Relaxed structures: Fddd Ag2SO4(001) on Cmc21 Si2N2O(010)

3 cells of Ag2SO4(001) on 2 of Si2N2O(010), with [3-10] along [001]; the film is strained by +1.4% and −3.5% in the plane and +1.4% along its normal. The learned potential PET-MAD placed the film on the substrate, for up to three pairs of terminations. DFT then relaxed up to 6 Å on each side of the interface, with the rest of the substrate held and the rest of the film rigid, and the same atoms of each slab alone.

The interface (36 Ag, 56 N, 100 O, 18 S and 56 Si atoms), relaxed in r2SCAN+rVV10:
266
Lattice="-9.6977 0 0 -4.8488 -8.8743 0 0 0 51.2" pbc="T T F"
N -11.4 -6.299 6.889
N -6.551 -6.299 6.889
O -9.278 -4.438 6.873
O -4.429 -4.438 6.873
N -6.549 -2.571 6.884
N -1.7 -2.571 6.884
Si -9.896 -5.891 7.245
Si -5.048 -5.891 7.245
Si -9.896 -2.983 7.244
Si -5.047 -2.983 7.244
O -7.172 0.001 7.781
O -2.323 0.001 7.781
Si -12.106 -7.269 8.052
Si -7.257 -7.269 8.052
Si -7.256 -1.605 8.051
Si -2.407 -1.605 8.051
N -8.926 -6.816 8.269
N -4.077 -6.816 8.269
N -8.926 -2.057 8.267
N -4.077 -2.057 8.267
N -11.377 -6.979 9.636
N -6.528 -6.979 9.636
N -6.528 -1.897 9.636
N -1.679 -1.897 9.636
Si -9.7 -7.303 9.764
Si -4.851 -7.303 9.764
Si -9.699 -1.571 9.762
Si -4.85 -1.571 9.762
O -9.392 0 10.006
O -4.543 0 10.006
O -11.881 -4.438 10.506
O -7.032 -4.438 10.506
Si -12.12 -6.017 10.85
Si -7.271 -6.017 10.85
Si -7.271 -2.859 10.85
Si -2.422 -2.859 10.85
N -8.947 -6.378 11.006
N -4.098 -6.378 11.006
N -8.947 -2.494 11.007
N -4.098 -2.494 11.007
N -11.373 -6.367 12.367
N -6.524 -6.367 12.367
N -6.524 -2.507 12.367
N -1.675 -2.507 12.367
Si -9.699 -6.005 12.515
Si -4.85 -6.005 12.515
Si -9.699 -2.869 12.515
Si -4.85 -2.869 12.515
O -9.443 -4.437 12.855
O -4.594 -4.437 12.855
O -7.019 0 13.259
O -2.17 0 13.259
Si -12.123 -7.306 13.599
Si -7.274 -7.306 13.599
Si -7.274 -1.568 13.599
Si -2.425 -1.568 13.599
N -8.948 -6.944 13.747
N -4.1 -6.944 13.747
N -8.948 -1.93 13.747
N -4.1 -1.93 13.747
N -11.373 -6.944 15.112
N -6.524 -6.944 15.112
N -6.524 -1.93 15.112
N -1.675 -1.93 15.112
Si -9.699 -7.306 15.259
Si -4.85 -7.306 15.259
Si -9.699 -1.568 15.259
Si -4.85 -1.568 15.259
O -9.443 0 15.6
O -4.594 0 15.6
O -11.867 -4.437 16.003
O -7.019 -4.437 16.003
Si -12.123 -6.005 16.344
Si -7.274 -6.005 16.344
Si -7.274 -2.869 16.344
Si -2.425 -2.869 16.344
N -8.948 -6.367 16.491
N -4.1 -6.367 16.491
N -8.949 -2.507 16.491
N -4.1 -2.507 16.491
N -11.373 -6.367 17.857
N -6.524 -6.367 17.857
N -6.524 -2.507 17.857
N -1.675 -2.507 17.857
Si -9.699 -6.005 18.004
Si -4.85 -6.005 18.004
Si -9.699 -2.869 18.004
Si -4.85 -2.869 18.004
O -9.443 -4.437 18.345
O -4.594 -4.437 18.345
O -7.019 0 18.748
O -2.17 0 18.748
Si -12.123 -7.306 19.089
Si -7.274 -7.306 19.089
Si -7.274 -1.568 19.089
Si -2.425 -1.568 19.089
N -8.948 -6.944 19.236
N -4.1 -6.944 19.236
N -8.948 -1.93 19.236
N -4.1 -1.93 19.236
N -6.527 -6.975 20.6
N -11.381 -6.908 20.612
N -6.523 -1.971 20.591
N -1.661 -1.921 20.595
Si -4.841 -7.291 20.748
Si -9.689 -1.544 20.749
Si -9.712 -7.303 20.761
Si -4.848 -1.588 20.753
O -14.263 -8.859 21.101
O -4.63 -0.011 21.09
O -7.058 -4.51 21.485
O -11.789 -4.391 21.658
Si -7.29 -2.946 21.782
N -4.106 -6.315 21.943
Si -7.29 -6.082 21.854
Si -12.124 -5.975 21.878
Si -2.396 -2.805 21.872
N -8.972 -6.388 22.019
N -8.931 -2.464 22.004
N -4.087 -2.546 21.963
N -6.52 -6.528 23.325
N -6.49 -2.589 23.282
N -1.65 -2.22 23.347
N -11.378 -6.394 23.402
Si -4.835 -6.132 23.52
Si -4.805 -2.943 23.495
Si -9.711 -2.761 23.548
Si -9.715 -5.97 23.55
O -4.663 -4.528 23.849
O -9.624 -4.351 23.804
Si -7.353 -1.527 24.227
O -6.795 -0.056 24.294
Si -12.174 -7.383 24.55
N -4.091 -7.128 24.632
Si -2.564 -1.517 24.639
Si -7.38 -7.132 24.683
N -4.143 -1.998 24.711
N -8.85 -1.908 24.776
O -7.118 -8.772 24.933
N -8.967 -6.706 24.86
O -6.531 -6.216 25.853
O -1.718 -2.283 25.906
Ag -4.776 -8.733 26.044
O -11.578 -7.2 26.161
Ag -5.007 -2.819 26.513
Ag -9.467 -5.454 26.61
Ag -7.975 -2.746 26.713
O -5.328 -0.249 26.816
S -11.289 -8.308 27.287
S -6.214 -5.859 27.307
Ag -8.06 -8.604 27.402
Ag -12.46 -5.37 27.412
O -6.342 -4.385 27.437
S -1.546 -2.493 27.406
O -10.146 -3.451 27.532
O -7.647 -0.239 27.452
O -4.873 -6.315 27.558
O -2.794 -3.068 27.935
O -1.224 -1.187 27.991
O -7.233 -6.513 28.135
O -10.975 -7.465 28.43
O -8.096 -2.712 29.439
O -9.153 -4.901 29.564
O -4.736 -1.816 29.622
O -8.279 -8.643 29.731
O -4.405 -7.841 29.74
O -3.339 -5.632 29.75
S -8.658 -3.749 30.346
Ag -5.328 -3.859 30.493
Ag -2.314 -3.726 30.548
S -4.072 -0.85 30.526
Ag -7.359 -0.755 30.463
Ag -0.703 -0.849 30.495
Ag -10.213 -6.699 30.578
Ag -7.218 -6.663 30.564
S -3.886 -6.749 30.577
O -9.78 -3.155 31.154
O -7.594 -4.219 31.29
O -3.009 -1.523 31.338
O -12.492 -7.285 31.441
O -4.987 -6.167 31.413
O -5.092 -0.234 31.422
O -7.663 -7.176 32.874
O -9.924 -6.282 32.873
O -2.814 -4.218 32.874
O -5.075 -3.324 32.873
O -7.663 -1.26 32.874
O -0.226 -0.366 32.873
Ag -5.447 -6.801 33.685
Ag -12.143 -6.659 33.681
S -8.794 -6.729 33.734
Ag -10.296 -3.843 33.685
S -3.945 -3.771 33.734
Ag -7.294 -3.7 33.681
Ag -5.447 -0.885 33.685
S -8.794 -0.813 33.734
Ag -2.445 -0.742 33.681
O -13.222 -8.55 34.589
O -9.215 -7.865 34.589
O -8.373 -5.592 34.589
O -4.366 -4.907 34.589
O -3.525 -2.634 34.589
O -9.215 -1.949 34.589
O -5.954 -7.067 36.032
O -11.636 -6.386 36.029
O -10.803 -4.109 36.032
O -6.787 -3.428 36.029
O -5.954 -1.151 36.032
O -1.938 -0.47 36.029
Ag -12.716 -8.276 36.936
S -6.371 -8.207 36.885
Ag -9.722 -8.138 36.939
Ag -7.867 -5.318 36.936
S -11.22 -5.249 36.885
Ag -4.873 -5.179 36.939
Ag -3.018 -2.36 36.936
S -6.371 -2.29 36.885
Ag -9.722 -2.221 36.939
O -5.238 -8.65 37.744
O -7.501 -7.764 37.747
O -10.087 -5.692 37.744
O -2.652 -4.806 37.747
O -5.238 -2.734 37.744
O -7.501 -1.848 37.747
O -10.088 -8.655 39.269
O -12.348 -7.761 39.268
O -5.239 -5.697 39.269
O -7.499 -4.803 39.268
O -10.088 -2.739 39.269
O -2.65 -1.845 39.268
Ag -7.891 -8.284 40.131
S -11.219 -8.209 40.131
Ag -4.859 -8.13 40.123
S -6.37 -5.251 40.131
Ag -3.042 -5.326 40.131
Ag -9.708 -5.172 40.123
Ag -7.891 -2.368 40.131
S -1.521 -2.292 40.131
Ag -4.859 -2.214 40.123
O -10.78 -7.082 40.989
O -6.808 -6.377 40.988
O -5.931 -4.124 40.989
O -1.959 -3.419 40.988
O -1.082 -1.166 40.989
O -6.808 -0.461 40.988
O -8.21 -8.604 42.538
O -4.516 -7.807 42.531
O -3.361 -5.646 42.538
O -9.365 -4.849 42.531
O -8.21 -2.688 42.538
O -4.516 -1.891 42.531
Ag -10.31 -6.817 43.384
S -3.942 -6.727 43.397
Ag -7.277 -6.631 43.391
Ag -5.461 -3.859 43.384
S -8.791 -3.769 43.397
Ag -2.428 -3.673 43.391
Ag -0.613 -0.901 43.384
S -3.942 -0.811 43.397
Ag -7.277 -0.715 43.391
O -12.562 -7.322 44.229
O -5.026 -6.133 44.223
O -7.713 -4.364 44.229
O -9.874 -3.175 44.223
O -2.864 -1.406 44.229
O -5.026 -0.217 44.223

The strained slab of Fddd Ag2SO4(001) alone (36 Ag, 72 O and 18 S atoms), relaxed in r2SCAN+rVV10:
126
Lattice="-9.6977 0 0 -4.8488 -8.8743 0 0 0 32" pbc="T T F"
O -5.425 -5.997 7.111
O -7.441 -4.597 7.128
O -10.222 -3.005 7.173
O -2.602 -1.693 7.192
O -11.263 -6.908 7.458
O -7.625 -0.135 7.531
O -5.204 -0.127 7.481
Ag -7.897 -2.383 7.839
Ag -9.699 -5.263 7.923
Ag -7.814 -8.362 7.992
S -11.249 -8.294 8.011
Ag -4.919 -8.124 7.992
Ag -3.262 -5.364 8.043
S -6.438 -5.306 7.956
Ag -4.859 -2.358 8.005
S -1.553 -2.355 8.016
O -7.134 -6.317 8.811
O -5.729 -4.32 8.834
O -2.207 -3.391 8.877
O -0.901 -1.316 8.876
O -11.241 -8.257 9.484
O -9.419 -4.875 10.293
O -8.195 -2.792 10.265
O -8.259 -8.656 10.374
O -4.587 -7.809 10.361
O -3.31 -5.746 10.403
O -4.614 -1.887 10.382
S -8.801 -3.825 11.146
Ag -10.333 -6.793 11.203
S -3.958 -6.789 11.24
Ag -7.269 -6.727 11.245
Ag -5.462 -3.885 11.248
Ag -2.45 -3.706 11.247
Ag -7.343 -0.854 11.186
Ag -0.673 -0.922 11.243
S -4.012 -0.831 11.236
O -7.746 -4.431 12.008
O -9.843 -3.209 12.017
O -12.637 -7.431 12.109
O -5.016 -6.155 12.084
O -2.944 -1.44 12.088
O -5.058 -0.23 12.104
O -7.698 -7.214 13.578
O -9.958 -6.32 13.577
O -2.849 -4.256 13.578
O -5.109 -3.362 13.577
O -7.698 -1.298 13.578
O -0.261 -0.404 13.577
S -8.829 -6.767 14.438
Ag -5.482 -6.839 14.389
Ag -12.178 -6.697 14.384
Ag -10.331 -3.881 14.389
S -3.98 -3.809 14.438
Ag -7.329 -3.739 14.384
S -8.829 -0.851 14.438
Ag -5.482 -0.923 14.389
Ag -2.48 -0.78 14.384
O -13.257 -8.588 15.292
O -9.249 -7.904 15.293
O -8.408 -5.63 15.292
O -4.401 -4.945 15.293
O -3.559 -2.672 15.292
O -9.249 -1.987 15.293
O -5.989 -7.105 16.735
O -11.671 -6.424 16.733
O -10.838 -4.147 16.735
O -6.822 -3.466 16.733
O -5.989 -1.189 16.735
O -1.973 -0.508 16.733
Ag -12.751 -8.314 17.64
Ag -9.757 -8.176 17.643
S -6.405 -8.245 17.589
Ag -7.902 -5.356 17.64
S -11.254 -5.287 17.589
Ag -4.908 -5.218 17.643
Ag -3.053 -2.398 17.64
Ag -9.757 -2.26 17.643
S -6.405 -2.329 17.589
O -5.273 -8.688 18.448
O -10.122 -5.73 18.448
O -5.273 -2.772 18.448
O -7.536 -7.802 18.45
O -2.687 -4.844 18.45
O -7.536 -1.886 18.45
O -10.122 -8.693 19.972
O -12.383 -7.799 19.971
O -5.274 -5.735 19.972
O -7.534 -4.841 19.971
O -10.122 -2.777 19.972
O -2.685 -1.883 19.971
Ag -7.926 -8.322 20.834
S -11.253 -8.247 20.835
Ag -4.894 -8.168 20.826
Ag -3.077 -5.364 20.834
S -6.405 -5.289 20.835
Ag -9.742 -5.21 20.826
Ag -7.926 -2.406 20.834
Ag -4.894 -2.252 20.826
S -1.556 -2.331 20.835
O -10.815 -7.12 21.692
O -6.843 -6.415 21.692
O -5.966 -4.162 21.692
O -1.994 -3.457 21.692
O -1.117 -1.204 21.692
O -6.843 -0.499 21.692
O -8.245 -8.642 23.241
O -4.551 -7.845 23.235
O -3.396 -5.684 23.241
O -9.4 -4.887 23.235
O -8.245 -2.726 23.241
O -4.551 -1.929 23.235
Ag -10.345 -6.855 24.088
S -3.977 -6.766 24.101
Ag -7.312 -6.669 24.095
Ag -5.496 -3.897 24.088
S -8.826 -3.807 24.101
Ag -2.463 -3.711 24.095
Ag -0.647 -0.939 24.088
Ag -7.312 -0.753 24.095
S -3.977 -0.849 24.101
O -12.596 -7.36 24.932
O -5.06 -6.171 24.926
O -7.748 -4.402 24.932
O -9.909 -3.213 24.926
O -2.899 -1.444 24.932
O -5.06 -0.255 24.926
